Relaxed structures from a DFT study of HF adsorbed on bare TiN(111), ending in Ti

They can include metastable forms and reference structures, such as a clean host or a free molecule. Learned potentials proposed many of the starting structures, and made any amorphous part.

A slab (FHN36O12Ti48, net moment 7.3 μB), relaxed in r2SCAN+rVV10 with the first 48 atoms held:
98
Lattice="10.3475 0 0 -5.1737 8.9612 0 0 0 25" pbc="T T F"
O 1.725 0 5
O 6.898 0 5
O -0.862 1.494 5
O 4.311 1.494 5
O 1.725 2.987 5
O 6.898 2.987 5
O -0.862 4.481 5
O 4.311 4.481 5
O -3.449 5.974 5
O 1.725 5.974 5
O -0.862 7.468 5
O 4.311 7.468 5
Ti 3.449 0 5.95
Ti 8.623 0 5.95
Ti 0.862 1.494 5.95
Ti 6.036 1.494 5.95
Ti -1.725 2.987 5.95
Ti 3.449 2.987 5.95
Ti 0.862 4.481 5.95
Ti 6.036 4.481 5.95
Ti -1.725 5.974 5.95
Ti 3.449 5.974 5.95
Ti -4.311 7.468 5.95
Ti 0.862 7.468 5.95
N 0 0 7.17
N 5.174 0 7.17
N 2.587 1.494 7.17
N 7.761 1.494 7.17
N 0 2.987 7.17
N 5.174 2.987 7.17
N -2.587 4.481 7.17
N 2.587 4.481 7.17
N 0 5.974 7.17
N 5.174 5.974 7.17
N -2.587 7.468 7.17
N 2.587 7.468 7.17
Ti 1.725 0 8.389
Ti 6.898 0 8.389
Ti -0.862 1.494 8.389
Ti 4.311 1.494 8.389
Ti 1.725 2.987 8.389
Ti 6.898 2.987 8.389
Ti -0.862 4.481 8.389
Ti 4.311 4.481 8.389
Ti -3.449 5.974 8.389
Ti 1.725 5.974 8.389
Ti -0.862 7.468 8.389
Ti 4.311 7.468 8.389
N 3.449 0.004 9.63
N 8.624 0.003 9.63
N 0.866 1.502 9.633
N 6.039 1.494 9.632
N -1.72 2.988 9.63
N 3.454 2.992 9.63
N 0.865 4.487 9.631
N 6.041 4.479 9.632
N -1.725 5.977 9.63
N 3.451 5.978 9.63
N -4.311 7.471 9.629
N 0.857 7.471 9.63
Ti 0.003 0.013 10.858
Ti 5.162 0.005 10.871
Ti 2.597 1.497 10.874
Ti 7.766 1.49 10.876
Ti 0.003 2.997 10.867
Ti 5.176 2.979 10.868
Ti -2.575 4.48 10.873
Ti 2.592 4.489 10.875
Ti -0.011 5.972 10.871
Ti 5.177 5.965 10.857
Ti -2.595 7.468 10.861
Ti 2.576 7.468 10.859
N 4.303 7.472 12.021
N 1.721 0.004 12.086
N 6.908 0 12.088
N -0.86 1.495 12.089
N 4.319 1.507 12.098
N 1.73 3.003 12.086
N 6.904 2.981 12.085
N -0.853 4.476 12.096
N 4.314 4.489 12.089
N -3.453 5.98 12.087
N 1.735 5.984 12.086
N -0.868 7.473 12.088
Ti 0.872 1.521 13.204
Ti 6.05 1.481 13.21
Ti -1.714 2.987 13.208
Ti 3.46 3.008 13.209
Ti 0.875 4.514 13.208
Ti 6.046 4.471 13.201
Ti -1.742 5.997 13.208
Ti 3.482 6.024 13.249
Ti 0.863 7.475 13.201
Ti 6.018 7.479 13.23
Ti 3.483 8.932 13.249
Ti -1.743 8.958 13.21
H -2.594 7.475 14.208
F 4.321 7.477 14.55

A slab (FHN36O12Ti48, net moment 7.4 μB), relaxed in r2SCAN+rVV10 with the first 48 atoms held:
98
Lattice="10.3475 0 0 -5.1737 8.9612 0 0 0 25" pbc="T T F"
O 1.725 0 5
O 6.898 0 5
O -0.862 1.494 5
O 4.311 1.494 5
O 1.725 2.987 5
O 6.898 2.987 5
O -0.862 4.481 5
O 4.311 4.481 5
O -3.449 5.974 5
O 1.725 5.974 5
O -0.862 7.468 5
O 4.311 7.468 5
Ti 3.449 0 5.95
Ti 8.623 0 5.95
Ti 0.862 1.494 5.95
Ti 6.036 1.494 5.95
Ti -1.725 2.987 5.95
Ti 3.449 2.987 5.95
Ti 0.862 4.481 5.95
Ti 6.036 4.481 5.95
Ti -1.725 5.974 5.95
Ti 3.449 5.974 5.95
Ti -4.311 7.468 5.95
Ti 0.862 7.468 5.95
N 0 0 7.17
N 5.174 0 7.17
N 2.587 1.494 7.17
N 7.761 1.494 7.17
N 0 2.987 7.17
N 5.174 2.987 7.17
N -2.587 4.481 7.17
N 2.587 4.481 7.17
N 0 5.974 7.17
N 5.174 5.974 7.17
N -2.587 7.468 7.17
N 2.587 7.468 7.17
Ti 1.725 0 8.389
Ti 6.898 0 8.389
Ti -0.862 1.494 8.389
Ti 4.311 1.494 8.389
Ti 1.725 2.987 8.389
Ti 6.898 2.987 8.389
Ti -0.862 4.481 8.389
Ti 4.311 4.481 8.389
Ti -3.449 5.974 8.389
Ti 1.725 5.974 8.389
Ti -0.862 7.468 8.389
Ti 4.311 7.468 8.389
N 3.453 0.007 9.631
N 8.626 0.001 9.629
N 0.865 1.494 9.631
N 6.041 1.499 9.629
N -1.721 2.988 9.632
N 3.451 2.994 9.629
N 0.862 4.484 9.629
N 6.04 4.487 9.628
N -1.723 5.977 9.631
N 3.449 5.978 9.632
N -4.31 7.471 9.63
N 0.861 7.471 9.631
Ti 5.176 0.011 10.866
Ti 2.596 1.501 10.865
Ti 7.766 1.489 10.87
Ti 0.002 2.985 10.866
Ti 5.176 2.993 10.866
Ti -2.575 4.478 10.868
Ti 2.58 4.484 10.87
Ti -0.007 5.973 10.872
Ti 5.166 5.984 10.867
Ti -2.582 7.474 10.853
Ti 2.583 7.469 10.866
Ti -5.171 8.955 10.872
N -3.446 5.979 12.037
N 6.905 0.004 12.098
N -0.856 1.492 12.084
N 4.329 1.525 12.07
N 1.724 2.995 12.098
N 6.905 2.993 12.081
N -0.866 4.486 12.092
N 4.315 4.49 12.08
N 1.719 5.978 12.085
N -0.865 7.466 12.09
N 4.32 7.468 12.091
N -3.45 8.958 12.091
Ti 3.456 0.014 13.181
Ti 0.866 1.493 13.206
Ti 6.04 1.518 13.204
Ti -1.706 2.99 13.2
Ti 3.468 3.005 13.203
Ti 0.84 4.501 13.211
Ti 6.045 4.493 13.236
Ti 3.442 5.992 13.199
Ti 0.859 7.469 13.207
Ti 3.478 8.951 13.21
Ti -1.774 5.998 13.268
Ti -4.266 7.436 13.27
H -2.478 7.653 14.195
F 6.788 5.785 14.584

A slab (FHN36O12Ti48, net moment 7.1 μB), relaxed in rev-vdW-DF2 with the first 48 atoms held:
98
Lattice="10.362 0 0 -5.181 8.9737 0 0 0 25.035" pbc="T T F"
O 1.727 0 5.007
O 6.908 0 5.007
O -0.863 1.496 5.007
O 4.317 1.496 5.007
O 1.727 2.991 5.007
O 6.908 2.991 5.007
O -0.863 4.487 5.007
O 4.317 4.487 5.007
O -3.454 5.982 5.007
O 1.727 5.982 5.007
O -0.863 7.479 5.007
O 4.317 7.479 5.007
Ti 3.454 0 5.958
Ti 8.635 0 5.958
Ti 0.863 1.496 5.958
Ti 6.045 1.496 5.958
Ti -1.727 2.991 5.958
Ti 3.454 2.991 5.958
Ti 0.863 4.487 5.958
Ti 6.045 4.487 5.958
Ti -1.727 5.982 5.958
Ti 3.454 5.982 5.958
Ti -4.317 7.479 5.958
Ti 0.863 7.479 5.958
N 0 0 7.18
N 5.181 0 7.18
N 2.591 1.496 7.18
N 7.772 1.496 7.18
N 0 2.991 7.18
N 5.181 2.991 7.18
N -2.591 4.487 7.18
N 2.591 4.487 7.18
N 0 5.982 7.18
N 5.181 5.982 7.18
N -2.591 7.479 7.18
N 2.591 7.479 7.18
Ti 1.727 0 8.401
Ti 6.908 0 8.401
Ti -0.863 1.496 8.401
Ti 4.317 1.496 8.401
Ti 1.727 2.991 8.401
Ti 6.908 2.991 8.401
Ti -0.863 4.487 8.401
Ti 4.317 4.487 8.401
Ti -3.454 5.982 8.401
Ti 1.727 5.982 8.401
Ti -0.863 7.479 8.401
Ti 4.317 7.479 8.401
N 3.455 0.004 9.641
N 8.639 0.004 9.642
N 0.865 1.498 9.643
N 6.046 1.498 9.64
N -1.725 2.994 9.641
N 3.455 2.992 9.641
N 0.864 4.488 9.641
N 6.045 4.491 9.639
N -1.726 5.986 9.64
N 3.457 5.987 9.639
N -4.316 7.484 9.642
N 0.866 7.481 9.639
Ti 0.004 0.007 10.894
Ti 5.183 0.002 10.878
Ti 2.589 1.492 10.888
Ti 7.772 1.496 10.879
Ti -0.003 2.989 10.888
Ti 5.181 2.991 10.878
Ti -2.589 4.489 10.878
Ti 2.596 4.496 10.871
Ti -0.001 5.983 10.878
Ti 5.18 5.984 10.879
Ti -2.59 7.478 10.879
Ti 2.592 7.478 10.879
N 1.728 0.009 12.126
N 6.909 0.004 12.108
N -0.856 1.501 12.126
N 4.318 1.5 12.11
N 1.727 2.991 12.085
N 6.91 2.996 12.108
N -0.86 4.489 12.11
N 4.321 4.493 12.108
N -3.451 5.985 12.108
N 1.731 5.989 12.108
N -0.86 7.482 12.108
N 4.32 7.483 12.11
Ti 3.469 0 13.213
Ti 8.629 0.003 13.214
Ti 6.045 1.504 13.216
Ti -1.735 3.004 13.213
Ti 3.444 3.011 13.205
Ti 0.886 4.489 13.205
Ti 6.049 4.497 13.216
Ti -1.72 5.987 13.216
Ti 3.459 5.991 13.221
Ti -4.312 7.475 13.214
Ti 0.87 7.487 13.216
Ti 0.875 1.515 13.279
H 1.502 2.604 15.129
F 1.014 1.756 15.452

A slab (FHN36O12Ti48, net moment 6.8 μB), relaxed in vdW-DF2 with the first 48 atoms held:
98
Lattice="10.6041 0 0 -5.3021 9.1834 0 0 0 25.62" pbc="T T F"
O 1.768 0 5.124
O 7.069 0 5.124
O -0.883 1.531 5.124
O 4.418 1.531 5.124
O 1.768 3.061 5.124
O 7.069 3.061 5.124
O -0.883 4.592 5.124
O 4.418 4.592 5.124
O -3.535 6.122 5.124
O 1.768 6.122 5.124
O -0.883 7.653 5.124
O 4.418 7.653 5.124
Ti 3.534 0 6.098
Ti 8.837 0 6.098
Ti 0.883 1.531 6.098
Ti 6.186 1.531 6.098
Ti -1.768 3.061 6.098
Ti 3.534 3.061 6.098
Ti 0.883 4.592 6.098
Ti 6.186 4.592 6.098
Ti -1.768 6.122 6.098
Ti 3.534 6.122 6.098
Ti -4.418 7.653 6.098
Ti 0.883 7.653 6.098
N 0 0 7.348
N 5.302 0 7.348
N 2.651 1.531 7.348
N 7.953 1.531 7.348
N 0 3.061 7.348
N 5.302 3.061 7.348
N -2.651 4.592 7.348
N 2.651 4.592 7.348
N 0 6.122 7.348
N 5.302 6.122 7.348
N -2.651 7.653 7.348
N 2.651 7.653 7.348
Ti 1.768 0 8.597
Ti 7.069 0 8.597
Ti -0.883 1.531 8.597
Ti 4.418 1.531 8.597
Ti 1.768 3.061 8.597
Ti 7.069 3.061 8.597
Ti -0.883 4.592 8.597
Ti 4.418 4.592 8.597
Ti -3.535 6.122 8.597
Ti 1.768 6.122 8.597
Ti -0.883 7.653 8.597
Ti 4.418 7.653 8.597
N 3.535 0.004 9.863
N 8.841 0.004 9.864
N 0.885 1.532 9.866
N 6.187 1.533 9.862
N -1.764 3.063 9.863
N 3.535 3.062 9.863
N 0.884 4.593 9.863
N 6.186 4.595 9.861
N -1.766 6.125 9.862
N 3.537 6.126 9.861
N -4.417 7.658 9.864
N 0.886 7.655 9.861
Ti 0.005 0.008 11.147
Ti 5.303 0.002 11.129
Ti 2.647 1.527 11.143
Ti 7.951 1.53 11.13
Ti -0.001 3.056 11.143
Ti 5.302 3.06 11.13
Ti -2.65 4.594 11.129
Ti 2.656 4.601 11.122
Ti -0.001 6.122 11.13
Ti 5.301 6.123 11.131
Ti -2.651 7.651 11.13
Ti 2.652 7.652 11.131
N 1.767 0.007 12.407
N 7.07 0.004 12.389
N -0.877 1.534 12.407
N 4.417 1.534 12.392
N 1.766 3.06 12.371
N 7.07 3.064 12.389
N -0.881 4.592 12.392
N 4.421 4.597 12.39
N -3.532 6.124 12.389
N 1.77 6.128 12.39
N -0.881 7.655 12.389
N 4.421 7.657 12.392
Ti 8.83 0.002 13.523
Ti 6.185 1.538 13.526
Ti 3.526 3.082 13.514
Ti 8.826 3.073 13.519
Ti 0.906 4.595 13.514
Ti 6.19 4.601 13.524
Ti -1.761 6.125 13.526
Ti 3.54 6.131 13.53
Ti -4.413 7.648 13.523
Ti 0.89 7.661 13.524
Ti -1.752 9.18 13.519
Ti 0.892 1.545 13.599
H 1.524 2.641 15.589
F 1.039 1.8 15.85

A slab (FHN36O12Ti48, net moment 8 μB), relaxed in RPBE with the first 48 atoms held:
98
Lattice="10.4686 0 0 -5.2343 9.066 0 0 0 25.2925" pbc="T T F"
O 1.745 0 5.059
O 6.979 0 5.059
O -0.872 1.512 5.059
O 4.361 1.512 5.059
O 1.745 3.022 5.059
O 6.979 3.022 5.059
O -0.872 4.533 5.059
O 4.361 4.533 5.059
O -3.489 6.044 5.059
O 1.745 6.044 5.059
O -0.872 7.555 5.059
O 4.361 7.555 5.059
Ti 3.489 0 6.02
Ti 8.724 0 6.02
Ti 0.872 1.512 6.02
Ti 6.107 1.512 6.02
Ti -1.745 3.022 6.02
Ti 3.489 3.022 6.02
Ti 0.872 4.533 6.02
Ti 6.107 4.533 6.02
Ti -1.745 6.044 6.02
Ti 3.489 6.044 6.02
Ti -4.361 7.555 6.02
Ti 0.872 7.555 6.02
N 0 0 7.254
N 5.234 0 7.254
N 2.617 1.512 7.254
N 7.852 1.512 7.254
N 0 3.022 7.254
N 5.234 3.022 7.254
N -2.617 4.533 7.254
N 2.617 4.533 7.254
N 0 6.044 7.254
N 5.234 6.044 7.254
N -2.617 7.555 7.254
N 2.617 7.555 7.254
Ti 1.745 0 8.487
Ti 6.979 0 8.487
Ti -0.872 1.512 8.487
Ti 4.361 1.512 8.487
Ti 1.745 3.022 8.487
Ti 6.979 3.022 8.487
Ti -0.872 4.533 8.487
Ti 4.361 4.533 8.487
Ti -3.489 6.044 8.487
Ti 1.745 6.044 8.487
Ti -0.872 7.555 8.487
Ti 4.361 7.555 8.487
N 3.49 0.004 9.741
N 8.728 0.005 9.742
N 0.874 1.513 9.745
N 6.109 1.514 9.74
N -1.742 3.025 9.741
N 3.491 3.023 9.741
N 0.873 4.535 9.741
N 6.108 4.537 9.739
N -1.744 6.047 9.74
N 3.492 6.048 9.739
N -4.36 7.561 9.742
N 0.875 7.558 9.739
Ti 0.004 0.007 11.006
Ti 5.236 0.003 10.992
Ti 2.614 1.509 11.002
Ti 7.851 1.511 10.993
Ti -0.001 3.019 11.002
Ti 5.235 3.022 10.991
Ti -2.616 4.536 10.992
Ti 2.622 4.541 10.985
Ti -0.001 6.045 10.991
Ti 5.234 6.045 10.992
Ti -2.617 7.555 10.993
Ti 2.618 7.555 10.992
N 6.98 0.005 12.231
N 4.363 1.516 12.235
N 1.745 3.023 12.216
N 6.98 3.027 12.232
N -0.869 4.536 12.235
N 4.366 4.539 12.232
N -3.486 6.047 12.231
N 1.748 6.051 12.232
N -0.869 7.559 12.232
N 4.365 7.56 12.236
N 1.746 0.009 12.251
N -0.865 1.516 12.251
Ti 3.505 0.002 13.348
Ti 8.717 0.004 13.348
Ti -1.751 3.036 13.348
Ti 3.484 3.042 13.338
Ti 0.893 4.538 13.338
Ti 6.113 4.544 13.349
Ti -4.355 7.552 13.348
Ti 0.879 7.566 13.349
Ti 0.883 1.53 13.409
Ti 6.108 1.52 13.351
Ti -1.738 6.05 13.351
Ti 3.494 6.052 13.354
H 1.483 2.571 15.462
F 1.01 1.749 15.738

A slab (FHN36O12Ti48, net moment 4.4 μB), relaxed in rev-vdW-DF2 with the first 48 atoms held:
98
Lattice="10.362 0 0 -5.181 8.9737 0 0 0 25.035" pbc="T T F"
O 1.727 0 5.007
O 6.908 0 5.007
O -0.863 1.496 5.007
O 4.317 1.496 5.007
O 1.727 2.991 5.007
O 6.908 2.991 5.007
O -0.863 4.487 5.007
O 4.317 4.487 5.007
O -3.454 5.982 5.007
O 1.727 5.982 5.007
O -0.863 7.479 5.007
O 4.317 7.479 5.007
Ti 3.454 0 5.958
Ti 8.635 0 5.958
Ti 0.863 1.496 5.958
Ti 6.045 1.496 5.958
Ti -1.727 2.991 5.958
Ti 3.454 2.991 5.958
Ti 0.863 4.487 5.958
Ti 6.045 4.487 5.958
Ti -1.727 5.982 5.958
Ti 3.454 5.982 5.958
Ti -4.317 7.479 5.958
Ti 0.863 7.479 5.958
N 0 0 7.18
N 5.181 0 7.18
N 2.591 1.496 7.18
N 7.772 1.496 7.18
N 0 2.991 7.18
N 5.181 2.991 7.18
N -2.591 4.487 7.18
N 2.591 4.487 7.18
N 0 5.982 7.18
N 5.181 5.982 7.18
N -2.591 7.479 7.18
N 2.591 7.479 7.18
Ti 1.727 0 8.401
Ti 6.908 0 8.401
Ti -0.863 1.496 8.401
Ti 4.317 1.496 8.401
Ti 1.727 2.991 8.401
Ti 6.908 2.991 8.401
Ti -0.863 4.487 8.401
Ti 4.317 4.487 8.401
Ti -3.454 5.982 8.401
Ti 1.727 5.982 8.401
Ti -0.863 7.479 8.401
Ti 4.317 7.479 8.401
N 3.456 0.003 9.639
N 8.637 0.004 9.639
N 0.867 1.498 9.64
N 6.045 1.501 9.643
N -1.724 2.994 9.639
N 3.459 2.995 9.643
N 0.866 4.49 9.64
N 6.046 4.487 9.642
N -1.726 5.984 9.64
N 3.454 5.986 9.638
N -4.317 7.481 9.639
N 0.863 7.483 9.64
Ti 0.004 0 10.881
Ti 5.184 0.005 10.881
Ti 2.592 1.501 10.879
Ti 7.769 1.496 10.878
Ti 0.002 2.992 10.878
Ti 5.185 2.991 10.888
Ti 2.591 4.49 10.88
Ti 7.769 4.487 10.879
Ti 0.001 5.984 10.877
Ti 5.183 5.98 10.868
Ti -2.594 7.48 10.88
Ti 2.589 7.477 10.879
N 1.731 0.01 12.105
N 6.915 -0.001 12.106
N -0.857 1.499 12.107
N 4.317 1.494 12.124
N 1.719 2.994 12.105
N 6.922 2.987 12.12
N -0.855 4.493 12.106
N 4.316 4.492 12.119
N -3.442 5.994 12.102
N 1.716 5.99 12.106
N -0.861 7.479 12.106
N 4.318 7.49 12.103
Ti 8.626 0.024 13.212
Ti 0.88 1.5 13.214
Ti 6.048 1.517 13.234
Ti -1.699 3 13.205
Ti 3.459 2.994 13.23
Ti 0.884 4.496 13.211
Ti 6.041 4.509 13.225
Ti -1.719 5.982 13.214
Ti 3.464 6.014 13.202
Ti 0.867 7.498 13.212
Ti 6.038 7.46 13.212
Ti -1.74 8.957 13.205
H 5.171 5.994 14.225
F 5.167 2.985 14.502

A slab (FHN36O12Ti48, net moment 3.9 μB), relaxed in vdW-DF2 with the first 48 atoms held:
98
Lattice="10.6041 0 0 -5.3021 9.1834 0 0 0 25.62" pbc="T T F"
O 1.768 0 5.124
O 7.069 0 5.124
O -0.883 1.531 5.124
O 4.418 1.531 5.124
O 1.768 3.061 5.124
O 7.069 3.061 5.124
O -0.883 4.592 5.124
O 4.418 4.592 5.124
O -3.535 6.122 5.124
O 1.768 6.122 5.124
O -0.883 7.653 5.124
O 4.418 7.653 5.124
Ti 3.534 0 6.098
Ti 8.837 0 6.098
Ti 0.883 1.531 6.098
Ti 6.186 1.531 6.098
Ti -1.768 3.061 6.098
Ti 3.534 3.061 6.098
Ti 0.883 4.592 6.098
Ti 6.186 4.592 6.098
Ti -1.768 6.122 6.098
Ti 3.534 6.122 6.098
Ti -4.418 7.653 6.098
Ti 0.883 7.653 6.098
N 0 0 7.348
N 5.302 0 7.348
N 2.651 1.531 7.348
N 7.953 1.531 7.348
N 0 3.061 7.348
N 5.302 3.061 7.348
N -2.651 4.592 7.348
N 2.651 4.592 7.348
N 0 6.122 7.348
N 5.302 6.122 7.348
N -2.651 7.653 7.348
N 2.651 7.653 7.348
Ti 1.768 0 8.597
Ti 7.069 0 8.597
Ti -0.883 1.531 8.597
Ti 4.418 1.531 8.597
Ti 1.768 3.061 8.597
Ti 7.069 3.061 8.597
Ti -0.883 4.592 8.597
Ti 4.418 4.592 8.597
Ti -3.535 6.122 8.597
Ti 1.768 6.122 8.597
Ti -0.883 7.653 8.597
Ti 4.418 7.653 8.597
N 3.536 0.003 9.861
N 8.838 0.004 9.861
N 0.887 1.532 9.861
N 6.185 1.536 9.865
N -1.765 3.063 9.861
N 3.539 3.064 9.865
N 0.887 4.595 9.861
N 6.186 4.591 9.865
N -1.766 6.123 9.861
N 3.535 6.125 9.86
N -4.418 7.655 9.861
N 0.884 7.657 9.861
Ti 0.003 -0.001 11.133
Ti 5.304 0.005 11.131
Ti 2.653 1.534 11.129
Ti 7.948 1.533 11.129
Ti 0.004 3.061 11.131
Ti 5.305 3.06 11.147
Ti 2.653 4.594 11.13
Ti 7.949 4.591 11.129
Ti 0.003 6.123 11.129
Ti 5.303 6.119 11.117
Ti -2.657 7.651 11.133
Ti 2.649 7.652 11.132
N 1.77 0.009 12.386
N -0.878 1.534 12.388
N 4.418 1.53 12.411
N 1.756 3.063 12.383
N 7.078 3.055 12.409
N -0.875 4.596 12.388
N 4.419 4.592 12.406
N -3.522 6.135 12.383
N 1.756 6.129 12.388
N -0.881 7.653 12.387
N 4.418 7.664 12.387
N 1.773 9.18 12.384
Ti 8.825 0.028 13.52
Ti 0.901 1.533 13.524
Ti 6.197 1.531 13.549
Ti -1.74 3.071 13.511
Ti 3.516 3.061 13.542
Ti 0.908 4.601 13.52
Ti 6.199 4.626 13.535
Ti -1.757 6.118 13.522
Ti 3.54 6.152 13.51
Ti 6.178 7.638 13.523
Ti 0.887 7.673 13.522
Ti -1.782 9.163 13.511
H 5.29 6.135 14.518
F 5.285 3.052 14.804

A slab (FHN36O12Ti48, net moment 5.5 μB), relaxed in RPBE with the first 48 atoms held:
98
Lattice="10.4686 0 0 -5.2343 9.066 0 0 0 25.2925" pbc="T T F"
O 1.745 0 5.059
O 6.979 0 5.059
O -0.872 1.512 5.059
O 4.361 1.512 5.059
O 1.745 3.022 5.059
O 6.979 3.022 5.059
O -0.872 4.533 5.059
O 4.361 4.533 5.059
O -3.489 6.044 5.059
O 1.745 6.044 5.059
O -0.872 7.555 5.059
O 4.361 7.555 5.059
Ti 3.489 0 6.02
Ti 8.724 0 6.02
Ti 0.872 1.512 6.02
Ti 6.107 1.512 6.02
Ti -1.745 3.022 6.02
Ti 3.489 3.022 6.02
Ti 0.872 4.533 6.02
Ti 6.107 4.533 6.02
Ti -1.745 6.044 6.02
Ti 3.489 6.044 6.02
Ti -4.361 7.555 6.02
Ti 0.872 7.555 6.02
N 0 0 7.254
N 5.234 0 7.254
N 2.617 1.512 7.254
N 7.852 1.512 7.254
N 0 3.022 7.254
N 5.234 3.022 7.254
N -2.617 4.533 7.254
N 2.617 4.533 7.254
N 0 6.044 7.254
N 5.234 6.044 7.254
N -2.617 7.555 7.254
N 2.617 7.555 7.254
Ti 1.745 0 8.487
Ti 6.979 0 8.487
Ti -0.872 1.512 8.487
Ti 4.361 1.512 8.487
Ti 1.745 3.022 8.487
Ti 6.979 3.022 8.487
Ti -0.872 4.533 8.487
Ti 4.361 4.533 8.487
Ti -3.489 6.044 8.487
Ti 1.745 6.044 8.487
Ti -0.872 7.555 8.487
Ti 4.361 7.555 8.487
N 3.492 0.004 9.739
N 8.725 0.005 9.739
N 0.876 1.514 9.74
N 6.107 1.516 9.743
N -1.741 3.025 9.739
N 3.494 3.026 9.743
N 0.875 4.537 9.74
N 6.108 4.533 9.742
N -1.743 6.046 9.739
N 3.49 6.048 9.738
N -4.361 7.558 9.739
N 0.872 7.56 9.74
Ti 0.005 0.001 10.994
Ti 5.238 0.006 10.994
Ti 2.619 1.516 10.992
Ti 7.848 1.513 10.991
Ti 0.004 3.023 10.993
Ti 5.239 3.023 11.004
Ti 2.618 4.536 10.993
Ti 7.848 4.533 10.993
Ti 0.003 6.046 10.992
Ti 5.236 6.041 10.98
Ti -2.622 7.556 10.994
Ti 2.615 7.555 10.992
N 1.749 0.011 12.228
N 6.987 0 12.228
N -0.866 1.515 12.23
N 1.737 3.025 12.228
N -0.863 4.54 12.231
N 4.362 4.537 12.248
N -3.476 6.057 12.224
N 1.734 6.052 12.23
N -0.868 7.556 12.231
N 4.363 7.568 12.226
N 4.362 1.512 12.253
N 6.991 3.019 12.251
Ti 8.717 0.025 13.345
Ti 0.889 1.516 13.348
Ti -1.715 3.033 13.34
Ti 0.895 4.543 13.347
Ti -1.735 6.044 13.349
Ti 3.5 6.078 13.333
Ti 6.099 7.538 13.344
Ti 0.879 7.576 13.347
Ti -1.758 9.049 13.338
Ti 6.114 1.525 13.367
Ti 3.487 3.025 13.362
Ti 6.107 4.565 13.356
H 5.226 6.061 14.366
F 5.222 3.012 14.664
